Relaxed structures: Cmc21 ZrGeTe4(010) on Fd-3m Si(110)

1 cell of ZrGeTe4(010) on 2 of Si(110), with [100] along [1-10]; the film is strained by −2.1% and −3.9% in the plane and +3.1% along its normal. The learned potential PET-MAD placed the film on the substrate, for up to three pairs of terminations. DFT then relaxed up to 6 Å on each side of the interface, with the rest of the substrate held and the rest of the film rigid, and the same atoms of each slab alone.

The interface (6 Ge, 4 H, 48 Si, 24 Te and 6 Zr atoms), relaxed in r2SCAN+rVV10:
88
Lattice="3.8403 0 0 0 10.862 0 0 0 61.44" pbc="T T F"
H 0.008 2.223 6.656
H 1.932 4.58 6.656
H 0.008 7.654 6.656
H 1.932 10.011 6.656
Si 1.927 0.02 7.871
Si 0.008 1.355 7.872
Si 1.927 5.451 7.871
Si 0.008 6.786 7.872
Si 0.006 2.723 9.772
Si 1.927 4.077 9.77
Si 0.006 8.154 9.772
Si 1.927 9.508 9.77
Si 1.922 0.004 11.685
Si 0.004 1.359 11.684
Si 1.922 5.435 11.685
Si 0.004 6.79 11.684
Si 0 2.716 13.599
Si 1.92 4.073 13.599
Si 0 8.146 13.599
Si 1.92 9.504 13.599
Si 1.92 0 15.519
Si 0 1.358 15.519
Si 1.92 5.431 15.519
Si 0 6.789 15.519
Si 0 2.716 17.439
Si 1.92 4.073 17.439
Si 0 8.146 17.439
Si 1.92 9.504 17.439
Si 1.92 0 19.359
Si 0 1.358 19.359
Si 1.92 5.431 19.359
Si 0 6.789 19.359
Si 0 2.716 21.279
Si 1.92 4.073 21.279
Si 0 8.146 21.279
Si 1.92 9.504 21.279
Si 1.92 0 23.2
Si 0 1.358 23.2
Si 1.92 5.431 23.2
Si 0 6.789 23.2
Si 3.823 2.788 25.062
Si 1.899 4.137 25.146
Si 1.938 9.45 25.094
Si 0.012 8.082 25.2
Si 1.954 0.091 26.88
Si 0.043 1.435 26.952
Si 1.885 5.315 27.203
Si 3.785 6.7 27.177
Si 1.701 9.606 28.747
Si 0.201 2.838 28.821
Si 3.675 8.266 28.997
Si 2.085 4.155 29.301
Te 0.55 0.521 30.345
Te 0.405 8.043 31.592
Te 2.533 2.539 32.257
Zr 2.453 10.276 32.392
Te 2.459 5.639 33.862
Ge 0.593 2.792 34.06
Te 0.541 0.148 34.529
Ge 2.458 8.203 34.583
Zr 0.547 4.859 35.946
Te 0.544 7.867 36.436
Te 2.461 2.789 36.79
Te 2.464 5.175 38.151
Te 2.461 10.606 38.786
Te 2.46 8.217 40.144
Te 0.542 2.443 40.502
Zr 0.541 10.3 41.019
Te 0.542 5.68 42.211
Ge 2.46 2.803 42.307
Ge 0.543 8.23 43.009
Te 2.46 0.252 43.106
Zr 2.464 4.865 44.299
Te 2.465 7.867 44.815
Te 0.541 2.789 45.17
Te 0.544 5.175 46.531
Te 0.54 10.606 47.165
Te 0.54 8.217 48.524
Te 2.462 2.443 48.882
Zr 2.461 10.3 49.398
Te 2.465 5.718 50.574
Ge 0.54 2.838 50.664
Ge 2.461 8.267 51.389
Te 0.538 0.29 51.465
Zr 0.546 4.853 52.648
Te 0.54 7.906 53.188
Te 2.464 2.773 53.548
Te 2.468 5.21 54.823

The strained slab of Cmc21 ZrGeTe4(010) alone (6 Ge, 24 Te and 6 Zr atoms), relaxed in r2SCAN+rVV10:
36
Lattice="3.8403 0 0 0 10.862 0 0 0 38.4" pbc="T T F"
Te 0.538 10.648 7.008
Te 0.539 8.234 8.291
Te 2.457 2.486 8.643
Zr 2.458 10.304 9.205
Te 2.456 5.717 10.383
Ge 0.537 2.841 10.453
Ge 2.458 8.264 11.177
Te 0.538 0.299 11.277
Zr 0.535 4.882 12.46
Te 0.537 7.892 12.973
Te 2.454 2.813 13.328
Te 2.457 5.2 14.689
Te 2.453 10.63 15.323
Te 2.453 8.242 16.682
Te 0.535 2.468 17.04
Zr 0.534 10.325 17.556
Te 0.535 5.705 18.748
Ge 2.453 2.828 18.845
Ge 0.536 8.255 19.546
Te 2.453 0.277 19.644
Zr 2.457 4.89 20.836
Te 2.457 7.892 21.353
Te 0.534 2.813 21.707
Te 0.536 5.2 23.068
Te 0.533 10.63 23.703
Te 0.533 8.242 25.061
Te 2.455 2.468 25.419
Zr 2.454 10.325 25.936
Te 2.458 5.742 27.112
Ge 0.533 2.862 27.201
Ge 2.453 8.292 27.927
Te 0.531 0.315 28.002
Zr 0.538 4.877 29.185
Te 0.533 7.931 29.726
Te 2.457 2.797 30.086
Te 2.461 5.235 31.361
